Relaxed structures: bilayer CaHBr

The layers stand free in vacuum.

One layer alone (2 Br, 2 Ca and 2 H atoms), relaxed in r2SCAN+rVV10:
6
Lattice="3.8115 0 0 0 3.8115 0 0 0 29.16" pbc="T T F"
Br 1.906 0 15.917
Ca 0 1.906 17.273
H 0 0 18.565
H 1.906 1.906 18.565
Ca 1.906 0 19.858
Br 0 1.906 21.214
